Relaxed structures: Fm-3m Rh2P(111) on Pnma YF3(101)

4 cells of Rh2P(111) on 1 of YF3(101), with [1-21] along [010]; the film is strained by +1.5% and −0.9% in the plane and −0.2% along its normal. The learned potential PET-MAD placed the film on the substrate, for up to three pairs of terminations. DFT then relaxed up to 6 Å on each side of the interface, with the rest of the substrate held and the rest of the film rigid, and the same atoms of each slab alone.

The strained slab of Fm-3m Rh2P(111) alone (16 P and 32 Rh atoms), relaxed in r2SCAN+rVV10:
48
Lattice="6.835 0 0 0 7.7075 0 0 0 24" pbc="T T F"
Rh 3.057 0.6 6.551
Rh 6.473 2.528 6.551
Rh 3.056 4.454 6.551
Rh 6.472 6.381 6.551
P 5.338 0.6 7.28
P 1.92 2.527 7.28
P 5.338 4.454 7.28
P 1.92 6.381 7.28
Rh 0.793 0.6 8.073
Rh 4.21 2.528 8.074
Rh 0.793 4.454 8.074
Rh 4.21 6.381 8.075
Rh 5.39 0.601 9.647
Rh 1.972 2.528 9.647
Rh 5.39 4.455 9.648
Rh 1.972 6.382 9.648
P 0.833 0.601 10.427
P 4.251 2.528 10.427
P 0.833 4.455 10.427
P 4.251 6.382 10.427
Rh 3.12 0.602 11.202
Rh 6.537 2.528 11.203
Rh 3.119 4.455 11.202
Rh 6.537 6.382 11.203
Rh 0.861 0.602 12.788
Rh 4.279 2.529 12.788
Rh 0.861 4.456 12.788
Rh 4.279 6.383 12.788
P 3.143 0.604 13.567
P 6.56 2.531 13.567
P 3.143 4.458 13.567
P 6.56 6.385 13.567
Rh 5.429 0.602 14.355
Rh 2.012 2.529 14.355
Rh 5.429 4.456 14.355
Rh 2.012 6.383 14.355
Rh 3.179 0.601 15.916
Rh 6.597 2.528 15.916
Rh 3.179 4.455 15.916
Rh 6.597 6.382 15.916
P 5.462 0.601 16.728
P 2.045 2.528 16.728
P 5.462 4.455 16.728
P 2.045 6.382 16.728
Rh 0.914 0.601 17.443
Rh 4.332 2.528 17.443
Rh 0.914 4.455 17.443
Rh 4.332 6.382 17.443
